Relaxed structures: amorphous SiO2/HfO2 with an oxide layer of 75% Dy and 25% Mo

Each slab has the added oxide between SiO2 below and HfO2 above. Learned potentials melted, quenched and relaxed it. DFT then relaxed only its middle, for up to 12 steps.

A slab (Dy6Hf24Mo2O111Si24), relaxed in r2SCAN:
167
Lattice="10.5 0 0 0 10.5 0 0 0 30" pbc="T T F"
O 7.008 1.477 5.465
O 7.602 4.289 5.498
O 7.91 9.407 5.55
O 3.692 1.853 5.665
O 8.846 6.849 5.723
O 3.615 4.779 5.765
O 2.352 7.379 5.841
O 5.194 10.15 5.869
O 0.074 8.82 6.073
Si 6.789 10.482 6.109
Si 7.038 2.917 6.235
O 2.514 9.981 6.167
Si 9.007 8.393 6.276
Si 3.836 0.393 6.419
Si 3.943 3.288 6.42
Si 7.943 5.652 6.37
Si 2.973 6.073 6.588
Si 1.629 8.667 6.561
O 6.534 6.389 6.682
O 5.534 3.272 6.775
O 1.665 5.462 7.339
O 8.116 2.613 7.401
O 2.869 3.189 7.649
O 4.109 6.675 7.594
O 8.678 5.124 7.734
O 6.96 10.434 7.73
O 8.649 8.45 7.874
O 3.984 0.674 8.024
O 0.127 3.354 7.953
Si 5.672 6.67 8.014
Si 1.584 4.051 8.117
Si 9.042 3.619 8.248
O 1.655 8.47 8.187
O 6.181 8.06 8.709
Si 7.398 9.168 8.65
O 5.913 5.393 8.982
Si 3.68 0.725 9.564
O 1.831 4.4 9.681
Si 2.126 8.753 9.711
O 8.824 3.293 9.823
O 2.352 10.357 9.913
O 3.515 2.226 10.101
O 3.58 8.102 10.109
O 7.844 9.614 10.103
O 5.037 0.173 10.257
Si 6.011 5.331 10.62
O 1.093 8.165 10.816
O 5.293 3.954 11.131
O 7.502 5.527 11.06
O 9.243 1.091 11.27
Si 9.353 2.73 11.262
Si 1.563 4.254 11.264
Si 4.112 2.893 11.445
O 5.325 6.675 11.436
O 0.4 3.162 11.473
Si 8.261 10.323 11.499
Si 4.228 7.87 11.586
Si 5.342 0.227 11.84
O 1.258 5.726 11.812
O 2.88 3.713 12.089
O 6.892 0.418 12.158
Si 1.412 7.283 12.168
O 4.89 9.207 12.293
O 4.595 1.608 12.391
O 8.77 9.112 12.423
O 8.553 3.299 12.537
Dy 7.776 6.98 12.58
O 3.02 7.442 12.572
O 9.457 5.844 12.965
O 0.748 7.876 13.498
Si 8.812 4.521 13.596
O 7.43 5.101 14.257
O 0.601 0.573 14.451
Dy 9.66 9.352 14.508
O 7.212 7.959 14.55
O 9.707 3.923 14.839
O 6.589 2.539 15.195
O 4.42 7.296 15.194
O 2.878 2.092 15.261
Dy 2.025 7.479 15.29
O 1.446 5.442 15.455
O 2.872 9.771 15.539
Hf 4.729 3.015 15.614
Mo 1.857 0.676 15.678
Mo 5.973 7.793 15.811
O 8.311 10.262 15.833
Si 0.237 4.544 15.986
O 0.398 8.624 16.094
Dy 7.572 4.395 16.4
O 5.141 4.647 16.513
Hf 7.176 1.092 16.605
O 5.722 9.367 16.576
O 9.658 5.453 16.865
O 5.075 1.833 17.044
O 0.709 3.329 16.952
O 8.483 2.448 17.122
O 6.5 6.666 17.108
O 1.084 0.681 17.321
Dy 10.446 9.1 18.175
Hf 10.238 2.197 18.354
O 1.203 7.19 18.422
O 6.588 0.605 18.548
O 3.968 7.303 18.518
O 6.533 3.902 18.642
Hf 5.064 5.524 18.603
O 9.288 0.429 18.692
O 3.849 3.835 18.745
O 8.988 7.476 18.665
O 3.824 0.548 18.849
Dy 5.053 9.287 18.813
Hf 10.191 5.875 18.857
O 9.442 3.957 18.975
Hf 5.16 2.181 19.1
O 1.369 2.186 19.747
O 1.429 9.322 19.799
O 6.435 6.177 19.866
Hf 2.53 7.374 20.007
O 1.272 5.436 20.143
Hf 7.911 0.382 20.203
O 6.645 9.154 20.193
Hf 2.469 0.423 20.264
Hf 7.879 3.791 20.252
Hf 2.526 3.89 20.271
Hf 7.826 7.538 20.31
O 6.598 2.152 20.527
O 3.807 5.655 20.581
O 9.101 2.148 20.672
O 9.001 5.721 20.681
O 3.764 9.099 20.674
O 3.821 2.207 20.758
O 9.11 9.21 20.758
O 2.667 0.43 22.348
O 7.917 0.412 22.347
O 2.667 3.924 22.341
O 7.917 3.913 22.341
O 2.667 7.432 22.344
O 7.917 7.416 22.345
O 5.196 0.421 22.54
O 10.446 0.423 22.543
O 5.196 3.921 22.537
O 10.446 3.92 22.543
O 5.196 7.424 22.539
O 10.444 7.425 22.544
Hf 4.081 2.171 22.826
Hf 9.332 2.17 22.828
Hf 4.084 5.672 22.822
Hf 9.334 5.67 22.828
Hf 4.08 9.173 22.829
Hf 9.33 9.172 22.831
Hf 1.417 0.425 23.934
Hf 6.666 0.416 23.931
Hf 1.422 3.923 23.929
Hf 6.669 3.916 23.927
Hf 1.419 7.426 23.931
Hf 6.667 7.416 23.93
O 2.715 2.179 24.303
O 7.961 2.164 24.299
O 2.717 5.676 24.295
O 7.966 5.66 24.3
O 2.712 9.177 24.304
O 7.961 9.161 24.305
O 0.271 2.175 24.359
O 5.52 2.169 24.354
O 0.277 5.675 24.354
O 5.524 5.669 24.351
O 0.269 9.178 24.36
O 5.519 9.169 24.358

A slab (Dy6Hf24Mo2O111Si24), relaxed in r2SCAN:
167
Lattice="10.5 0 0 0 10.5 0 0 0 30" pbc="T T F"
O 0.666 5.363 5.344
O 9.705 2.914 5.426
O 2.442 7.147 5.713
O 4.953 0.424 5.784
O 10.183 0.298 5.853
O 7.594 1.298 5.864
O 0.193 8.203 5.95
O 2.316 9.972 5.95
Si 9.18 1.547 6.202
Si 10.303 4.247 6.159
O 4.221 5.457 6.192
Si 0.956 6.766 6.167
O 5.508 2.968 6.319
O 4.506 8.368 6.412
Si 0.749 9.684 6.416
Si 6.073 1.426 6.466
O 6.653 5.391 6.457
Si 3.874 9.891 6.487
O 9.153 5.271 6.618
Si 3.725 6.947 6.649
Si 5.353 4.503 6.836
O 0.578 3.699 7.48
Si 7.882 5.614 7.462
O 9.308 1.839 7.801
O 0.909 6.389 7.766
O 6.154 0.969 8.032
O 0.769 9.697 8.049
O 7.91 7.113 8.113
O 3.804 10.355 8.051
O 3.369 6.848 8.245
O 5.13 4.514 8.457
Si 10.492 2.656 8.576
O 7.689 4.542 8.684
Si 4.909 0.551 9.001
O 1.204 1.643 8.954
Si 2.011 6.292 8.952
Si 0.988 0.087 9.375
Si 6.319 4.741 9.545
O 2.272 4.832 9.641
O 4.398 1.919 9.685
Si 7.741 7.173 9.728
O 9.83 3.322 9.884
O 6.416 6.273 10.1
O 1.513 7.237 10.177
O 5.269 10.075 10.249
O 10.157 0.043 10.32
O 9.067 6.484 10.371
O 7.648 8.63 10.424
O 2.191 10.096 10.355
O 6.187 3.665 10.712
Si 4.967 2.653 11.021
Si 2.428 4.371 11.215
Si 10.019 3.39 11.5
O 3.706 3.478 11.545
O 1.112 3.571 11.655
Si 1.616 7.016 11.785
Si 5.245 10.435 11.844
Si 10.006 0.402 11.896
O 5.596 1.517 12.001
Si 9.212 6.247 11.968
Si 7.74 8.804 12.048
Si 2.28 9.88 11.965
O 9.579 1.946 12.123
O 2.56 5.745 12.075
O 9.158 4.625 12.155
O 2.207 8.344 12.445
O 0.167 6.753 12.46
O 8.895 9.874 12.489
O 3.743 10.337 12.469
O 0.965 0.123 12.625
O 8.116 7.303 12.642
O 6.319 9.432 12.555
O 5.404 5.409 13.425
O 0.631 3.649 14.237
O 3.577 3.624 14.412
Mo 4.468 5.105 14.802
O 3.102 6.398 15.147
O 9.706 7.79 15.639
O 5.995 1.478 15.839
O 9.501 1.972 15.764
Mo 0.516 3.112 15.831
O 5.591 6.58 15.943
O 1.684 1.663 16.009
Dy 0.822 6.381 16.045
Dy 0.092 9.742 16.019
O 5.268 4.083 16.167
Dy 3.969 2.261 16.255
O 9.791 4.596 16.416
Dy 7.458 7.786 16.424
O 2.06 8.581 16.403
Hf 7.704 1.506 16.619
O 1.878 4.305 16.561
Hf 4.006 7.687 16.602
O 8.531 10.049 16.599
O 5.542 9.053 16.68
O 7.631 3.163 18.039
O 7.612 5.995 18.013
O 3.684 6.09 18.025
O 3.987 0.698 18.122
O 0.147 0.603 18.216
Dy 5.692 4.73 18.215
O 0.517 5.975 18.212
O 3.788 3.328 18.296
O 0.093 8.614 18.293
O 7.275 0.652 18.424
O 0.401 3.342 18.431
Hf 9.217 4.668 18.451
O 3.892 8.574 18.491
O 7.391 8.578 18.488
Dy 2.086 9.909 18.53
Hf 2.137 4.61 18.647
Hf 5.555 9.879 18.663
Hf 9.045 9.927 18.822
Hf 0.34 1.967 19.895
Hf 3.877 2.009 19.873
Hf 7.319 2.116 19.936
O 5.631 6.181 19.898
Hf 7.412 7.161 19.922
Hf 0.392 7.293 19.865
O 2.112 0.957 20.042
O 9.183 6.091 20.007
Hf 3.855 7.197 19.957
O 2.143 6.085 20.122
O 5.564 0.881 20.152
O 9.07 0.889 20.22
O 5.701 3.427 20.221
O 2.143 3.432 20.348
O 9.041 3.444 20.267
O 2.05 8.617 20.324
O 9.118 8.618 20.395
O 5.605 8.678 20.357
O 0.358 2.268 22.015
O 3.861 2.265 22.01
O 7.359 2.269 22.009
O 0.366 7.519 21.997
O 3.861 7.517 22.008
O 7.36 7.519 22
O 0.366 4.793 22.199
O 3.863 4.793 22.2
O 7.364 4.797 22.198
O 0.364 10.048 22.194
O 3.865 10.044 22.206
O 7.362 10.047 22.201
Hf 2.114 3.678 22.494
Hf 5.613 3.679 22.489
Hf 9.112 3.681 22.494
Hf 2.113 8.93 22.485
Hf 5.614 8.931 22.491
Hf 9.113 8.934 22.48
Hf 0.362 1.013 23.595
Hf 3.864 1.016 23.595
Hf 7.363 1.018 23.593
Hf 0.366 6.27 23.583
Hf 3.865 6.264 23.59
Hf 7.364 6.269 23.586
O 2.113 2.31 23.97
O 5.611 2.31 23.964
O 9.106 2.314 23.971
O 2.116 5.12 24.015
O 5.614 5.118 24.014
O 9.115 5.124 24.013
O 2.108 7.562 23.96
O 5.616 7.559 23.963
O 9.114 7.565 23.95
O 2.109 10.367 24.014
O 5.616 10.368 24.022
O 9.115 10.37 24.011

A slab (Dy6Hf24Mo2O111Si24), relaxed in r2SCAN:
167
Lattice="10.5 0 0 0 10.5 0 0 0 30" pbc="T T F"
O 6.724 8.22 5.343
O 9.567 7.525 5.364
O 1.742 6.793 5.82
O 4.538 7.1 5.864
Si 8.147 7.855 6.132
Si 0.199 6.823 6.342
Si 5.357 8.448 6.281
O 7.968 3.675 6.512
O 10.166 5.298 6.592
Si 3.17 6.574 6.592
O 4.016 9.436 6.623
O 6.979 1.038 6.805
O 5.403 3.307 6.793
O 3.407 5.007 6.844
O 8.493 9.266 6.914
O 7.877 6.436 6.977
Si 6.842 2.643 7.141
Si 8.683 5.002 7.198
O 6.141 8.973 7.638
Si 7.304 10.127 7.626
O 0.11 7.643 7.744
Si 4.506 4.257 7.759
O 3.148 7.397 7.997
Si 3.329 9.028 8.071
O 1.824 9.548 8.321
O 5.345 5.358 8.673
O 6.963 2.756 8.75
O 3.683 3.305 8.77
O 8.854 4.557 8.771
Si 0.592 8.653 8.908
O 7.638 0.006 9.152
O 9.391 1.949 9.398
O 4.172 9.455 9.387
O 10.077 9.801 9.391
Si 8.331 3.191 9.466
Si 9.044 0.41 9.892
Si 4.976 5.934 10.167
O 0.809 7.683 10.172
Si 3.881 3.183 10.395
O 3.948 7.159 10.434
O 2.318 3.014 10.844
O 6.391 6.295 10.87
Si 4.203 8.722 10.877
O 7.952 3.592 11.003
O 4.311 4.694 10.974
O 5.014 2.356 11.122
O 9.46 5.782 11.135
Si 0.336 6.646 11.293
O 1.515 5.553 11.399
O 9.003 0.414 11.51
O 3.076 9.531 11.713
Si 1.49 3.988 11.799
O 10.431 3.494 11.904
Si 9.059 4.406 11.916
O 5.491 8.514 11.882
Si 6.291 7.121 12.312
Dy 5.99 3.672 12.639
O 0.042 7.499 12.642
O 0.876 0.145 12.668
O 7.8 7.566 12.696
Si 9.783 0.306 12.947
Si 2.479 10.431 12.935
O 3.15 1.41 13.071
O 1.985 3.875 13.32
O 5.709 5.983 13.31
O 8.466 4.405 13.377
Si 9.184 7.905 13.411
O 9.221 9.476 13.728
O 9.405 1.412 14.036
O 6.41 2.017 14.041
Si 2.975 2.704 14.081
O 4.328 3.619 14.209
O 2.703 9.641 14.324
Dy 10.34 3.318 14.651
O 9.26 7.148 14.857
O 1.778 2.35 15.098
O 2.654 7.095 15.224
O 4.939 8.041 15.188
Si 3.429 8.536 15.353
Dy 4.71 5.827 15.476
O 3.998 1.51 15.742
Mo 5.684 2.067 15.672
Dy 8.795 0.495 16.268
O 10.328 4.689 16.303
O 6.176 3.64 16.393
O 6.942 6.103 16.363
Mo 8.208 7.254 16.373
O 6.601 0.827 16.514
O 10.2 2.072 16.52
Dy 1.783 0.72 16.575
O 7.399 8.787 16.57
Dy 1.395 6.141 16.709
O 3.088 9.31 16.749
O 10.466 9.72 16.709
O 3.159 4.866 16.752
O 9.263 7.2 17.79
Hf 10.162 3.459 18.044
O 1.782 2.422 18.144
O 8.276 2.292 18.183
O 4.925 2.602 18.434
O 1.547 7.706 18.359
O 4.986 7.881 18.426
O 5.137 5.129 18.486
O 8.514 10.108 18.502
Hf 3.289 3.901 18.601
O 8.552 4.771 18.558
O 1.292 4.952 18.6
O 4.93 10.386 18.583
Hf 6.725 3.73 18.715
Hf 10.415 9.12 18.716
Hf 6.573 9.22 18.704
O 1.59 10.339 18.66
Hf 3.305 9.017 18.839
O 7.054 7.569 19.749
O 10.249 2.354 19.851
Hf 8.503 1.182 19.951
Hf 1.539 1.341 20.046
Hf 4.927 1.304 20.041
Hf 8.637 6.208 20.022
Hf 5.072 6.461 19.951
Hf 1.455 6.387 20.055
O 10.184 7.614 20.098
O 6.765 2.364 20.227
O 3.213 2.437 20.282
O 3.288 5.098 20.337
O 3.259 7.574 20.255
O 6.756 10.318 20.42
O 10.251 10.367 20.428
O 6.777 5.087 20.451
O 3.28 10.362 20.497
O 10.286 5.133 20.586
O 1.516 0.999 22.134
O 5.027 1.001 22.131
O 8.521 1.006 22.131
O 1.524 6.249 22.126
O 5.019 6.251 22.128
O 8.52 6.254 22.126
O 1.521 3.72 22.322
O 5.02 3.722 22.318
O 8.52 3.727 22.326
O 1.519 8.972 22.323
O 5.02 8.973 22.328
O 8.519 8.977 22.322
Hf 3.27 4.838 22.609
Hf 6.769 4.84 22.608
Hf 10.272 4.838 22.609
Hf 3.269 10.086 22.614
Hf 6.77 10.092 22.616
Hf 10.269 10.092 22.615
Hf 1.52 2.253 23.717
Hf 5.021 2.254 23.713
Hf 8.52 2.254 23.717
Hf 1.519 7.499 23.712
Hf 5.019 7.501 23.715
Hf 8.519 7.504 23.71
O 3.272 0.957 24.083
O 6.774 0.959 24.091
O 10.267 0.958 24.092
O 3.271 3.399 24.139
O 6.768 3.402 24.138
O 10.271 3.401 24.14
O 3.27 6.205 24.084
O 6.769 6.208 24.083
O 10.272 6.208 24.08
O 3.266 8.648 24.142
O 6.77 8.65 24.141
O 10.268 8.649 24.139

A slab (Dy6Hf24Mo2O111Si24), relaxed in r2SCAN:
167
Lattice="10.5 0 0 0 10.5 0 0 0 30" pbc="T T F"
O 8.241 4.316 5.349
O 5.349 4.508 5.482
O 0.232 5.026 5.469
O 10.277 2.437 5.871
O 2.716 5.594 5.883
O 0.695 7.567 5.939
Si 9.689 3.949 6.055
O 0.072 10.287 6.117
Si 6.854 4.629 6.164
O 8.18 1.117 6.311
Si 1.188 6.043 6.286
O 2.595 9.152 6.298
Si 3.985 4.705 6.408
O 5.634 1.477 6.531
O 3.477 3.138 6.646
Si 0.996 9.025 6.606
Si 9.772 1.103 6.669
O 6.851 6.189 6.674
O 5.046 8.304 7.111
Si 7.044 1.832 7.226
Si 4.295 1.884 7.343
O 6.988 3.467 7.316
Si 3.743 9.258 7.447
Si 5.669 6.847 7.613
O 3.729 0.395 7.661
O 9.613 4.097 7.682
O 4.532 5.652 7.658
O 0.929 5.877 7.897
O 0.747 9.041 8.216
O 9.845 1.242 8.321
O 7.288 1.22 8.722
O 4.702 2.615 8.728
Si 10.188 5.199 8.721
O 3.22 8.6 8.84
O 8.946 6.193 9.005
O 6.398 7.083 9.038
Si 8.694 0.717 9.333
Si 1.711 8.947 9.502
O 8.907 9.617 9.491
Si 7.668 6.568 9.913
O 0.215 4.505 10.087
Si 4.73 2.588 10.348
O 0.592 8.117 10.428
O 2.03 10.293 10.366
O 4.342 1.079 10.744
O 6.995 5.375 10.73
Si 9.546 8.677 10.67
O 8.788 1.376 10.801
O 6.154 2.978 11.032
O 3.61 3.675 10.966
O 8.375 7.597 10.963
Si 3.286 0.051 11.396
Dy 0.936 3.484 11.809
Si 6.636 4.307 11.859
O 3.37 6.273 11.937
O 3.945 9.179 11.853
O 9.653 9.621 11.98
Si 9.355 0.711 12.159
Si 3.758 4.737 12.26
O 0.222 1.491 12.452
O 2.709 0.915 12.672
O 5.311 4.694 12.746
O 7.94 4.247 12.802
Hf 3.428 7.787 13.212
O 2.615 4.163 13.259
O 8.324 0.821 13.398
O 10.471 4.546 13.469
O 1.805 8.966 13.49
Si 8.932 4.966 13.907
O 5.429 7.822 13.903
Mo 1.555 0.597 14.113
O 8.93 6.555 14.222
O 1.392 2.257 14.579
O 2.406 6.642 14.679
Dy 0.35 7.836 14.733
O 10.343 10.239 14.701
Si 8.684 0.045 14.79
O 7.969 9.069 14.829
Hf 1.483 4.616 15.115
O 2.691 0.155 15.34
O 8.544 4.291 15.322
Mo 6.152 8.605 15.35
O 5.653 10.266 15.448
O 8.275 0.894 16.043
O 0.313 6.069 16.063
O 4.527 8.19 16.288
O 0.417 3.533 16.509
O 2.638 4.701 16.74
Dy 8.931 2.708 16.812
Dy 8.561 6.017 16.773
O 6.904 7.667 16.829
O 1.349 8.528 16.776
Dy 2.931 6.869 17.066
Dy 3.995 10.246 17.106
O 0.504 0.493 17.473
O 7.381 4.15 17.577
Si 0.507 9.406 17.835
Hf 1.059 4.419 18.226
O 9.521 8.887 18.212
O 5.883 10.235 18.324
O 9.821 5.49 18.525
O 3.176 1.043 18.6
O 4.829 6.113 18.602
O 3.813 8.639 18.704
O 10.108 2.675 18.793
Hf 5.973 8.009 18.902
O 5.534 2.417 19.012
O 2.113 5.982 18.965
Hf 6.184 4.559 19.05
Hf 1.171 1.258 19.232
O 7.32 6.362 19.195
O 1.216 9.562 19.343
Si 6.14 0.91 19.404
O 2.095 3.169 19.48
O 7.704 1.12 19.744
O 7.34 8.87 20.044
Hf 9.155 9.398 20.187
Hf 3.756 2.32 20.27
Hf 8.996 5.871 20.305
Hf 8.948 2.612 20.425
O 7.604 4.133 20.437
Hf 3.549 6.238 20.354
Hf 3.039 9.387 20.45
O 4.61 4.291 20.646
O 5.136 0.648 20.716
O 10.136 0.795 20.714
O 9.897 7.648 20.775
O 5.012 7.684 20.754
O 2.394 0.839 20.911
O 10.19 4.261 20.865
O 2.361 7.691 21.02
O 3.803 2.477 22.452
O 9.052 2.471 22.452
O 3.802 5.972 22.451
O 9.051 5.975 22.451
O 3.801 9.471 22.45
O 9.051 9.473 22.453
O 1.082 2.472 22.648
O 6.33 2.472 22.65
O 1.08 5.968 22.648
O 6.33 5.974 22.647
O 1.078 9.471 22.648
O 6.331 9.473 22.648
Hf 5.219 0.722 22.933
Hf 10.467 0.722 22.934
Hf 5.217 4.223 22.935
Hf 10.467 4.22 22.935
Hf 5.217 7.723 22.934
Hf 10.466 7.719 22.934
Hf 2.555 2.471 24.038
Hf 7.804 2.472 24.039
Hf 2.554 5.969 24.038
Hf 7.803 5.972 24.037
Hf 2.553 9.47 24.035
Hf 7.805 9.472 24.039
O 3.851 0.723 24.403
O 9.101 0.725 24.41
O 3.85 4.225 24.41
O 9.098 4.223 24.407
O 3.851 7.722 24.409
O 9.102 7.722 24.41
O 1.409 0.722 24.461
O 6.659 0.722 24.463
O 1.407 4.22 24.465
O 6.657 4.224 24.462
O 1.41 7.72 24.458
O 6.66 7.725 24.461

A slab (Dy6Hf24Mo2O111Si24), relaxed in r2SCAN:
167
Lattice="10.5 0 0 0 10.5 0 0 0 30" pbc="T T F"
O 6.974 1.133 5.411
O 1.548 0.157 5.636
O 4.211 0.313 5.592
O 9.504 0.503 5.601
O 8.792 3.213 5.601
Si 8.408 1.641 6
O 10.424 8.464 6.129
O 9.564 5.928 6.249
Si 5.689 0.572 6.262
Si 2.854 0.858 6.308
Si 0.152 10.073 6.295
O 3.076 2.492 6.383
Si 8.686 4.574 6.546
O 7.142 5.053 6.528
O 6.045 9.573 6.756
Si 9.586 7.378 7.026
O 4.683 4.481 7.145
O 8.088 7.968 7.126
O 5.433 1.809 7.299
Si 4.251 2.934 7.444
O 8.391 1.663 7.635
Si 5.97 5.375 7.592
O 5.741 6.997 7.671
Si 6.633 8.383 7.669
O 2.651 0.529 7.918
O 0.215 10.229 7.93
O 0.504 2.255 7.973
O 9.149 4.119 8.04
Si 9.465 2.589 8.437
Si 1.196 0.878 8.552
O 10.138 7.206 8.56
O 3.826 2.789 8.984
O 6.43 4.784 9.028
O 6.766 9.087 9.111
O 9.424 2.338 10.048
O 1.201 1.118 10.144
Si 10.021 7.284 10.157
Si 3.64 3.196 10.525
Si 6.795 9.823 10.528
O 5.604 0.407 10.627
Si 6.233 4.764 10.626
O 8.464 7.044 10.624
O 2.505 4.352 10.692
O 10.443 8.764 10.669
O 0.438 6.087 10.756
O 8.292 10.316 10.805
O 5.97 6.313 10.98
Si 0.049 1.789 11.112
O 5.021 3.832 11.081
O 3.436 1.798 11.326
Si 1.849 5.655 11.443
O 2.795 6.963 11.42
O 7.47 4.308 11.627
Si 7.151 7.24 11.562
Si 4.359 0.501 11.682
O 6.564 8.711 11.69
Si 9.532 9.682 11.689
O 3.59 9.574 11.754
O 10.24 0.571 12.125
O 0.377 3.007 12.122
Si 3.371 8.099 12.474
O 9.18 8.763 12.927
O 1.502 5.154 12.972
O 7.513 6.558 13.04
O 5.037 0.907 13.1
Si 7.833 4.889 13.095
O 4.66 7.493 13.17
Si 0.386 4.032 13.378
O 9.433 4.876 13.403
O 2.194 8.309 13.587
O 6.974 4.579 14.397
Dy 9.241 7.347 14.5
Mo 5.116 1.614 14.808
O 4.093 3.076 14.755
O 0.562 3.368 14.826
Dy 5.394 6.366 14.806
O 6.84 1.912 14.967
Si 2.058 7.753 15.118
O 0.635 7.041 15.282
O 4.375 0.236 15.597
O 3.378 6.94 15.621
O 8.751 9.322 15.583
O 6.046 8.152 15.905
O 2.038 9.061 16.129
Dy 7.065 3.664 16.523
O 5.404 5.114 16.623
O 8.356 6.995 16.557
Hf 0.274 3.017 16.814
Mo 7.482 8.915 16.833
Dy 0.139 10.058 16.758
O 5.319 2.343 16.923
Dy 3.639 3.875 16.884
O 1.684 1.466 16.967
O 9.21 4.352 17.023
Dy 4.094 8.976 16.95
O 9.425 1.389 17.059
O 6.511 10.353 17.204
O 1.491 4.465 17.624
O 8.884 9.383 18.147
Hf 9.047 5.967 18.151
O 3.741 7.474 18.504
O 6.78 7.964 18.461
O 3.908 0.017 18.586
O 7.363 2.538 18.64
O 0.259 7.085 18.557
Hf 5.475 1.313 18.692
O 3.659 2.558 18.739
O 7.186 5.268 18.667
O 3.855 5.087 18.816
Hf 2.165 1.105 18.89
O 0.235 2.24 18.93
O 0.964 9.967 18.878
Hf 2.131 6.3 19.001
Hf 8.82 1.018 19.104
Hf 5.469 6.389 19.11
O 6.908 0.175 19.651
O 9.292 4.757 19.916
Hf 7.354 3.812 20.244
Hf 0.128 8.573 20.169
Hf 7.409 8.834 20.287
Hf 0.33 3.576 20.38
Hf 3.834 3.735 20.364
O 1.94 4.791 20.404
O 9.23 10.08 20.532
O 5.486 2.312 20.578
O 5.585 4.853 20.564
O 1.8 7.471 20.633
O 8.941 7.473 20.57
O 2.075 2.155 20.727
O 8.937 2.337 20.747
O 5.793 7.538 20.71
O 0.28 3.418 22.382
O 3.772 3.418 22.379
O 7.283 3.416 22.381
O 0.278 8.667 22.375
O 3.775 8.666 22.373
O 7.284 8.666 22.375
O 0.276 0.89 22.576
O 3.774 0.889 22.573
O 7.28 0.889 22.571
O 0.275 6.137 22.574
O 3.778 6.138 22.574
O 7.276 6.137 22.57
Hf 2.025 2.005 22.865
Hf 5.527 2.003 22.858
Hf 9.028 2.007 22.863
Hf 2.026 7.252 22.856
Hf 5.528 7.253 22.858
Hf 9.027 7.255 22.856
Hf 0.276 4.667 23.967
Hf 3.775 4.667 23.965
Hf 7.276 4.669 23.964
Hf 0.276 9.915 23.962
Hf 3.775 9.914 23.96
Hf 7.278 9.918 23.96
O 2.028 3.371 24.341
O 5.523 3.372 24.329
O 9.031 3.372 24.34
O 2.029 8.618 24.33
O 5.528 8.621 24.329
O 9.03 8.621 24.332
O 2.025 0.56 24.391
O 5.527 0.562 24.383
O 9.026 0.564 24.39
O 2.025 5.814 24.388
O 5.528 5.814 24.391
O 9.023 5.816 24.388
